Relaxed crystal structures

Fe6NiGaN2 (Fm-3m), relaxed in r2SCAN:
{"group": "Fm-3m", "cell": {"a": 7.561}, "sites": [["Fe", "24d", 0, 0.25, 0.25], ["Ni", "4a", 0, 0, 0], ["Ga", "4b", 0.5, 0.5, 0.5], ["N", "8c", 0.25, 0.25, 0.25]]}
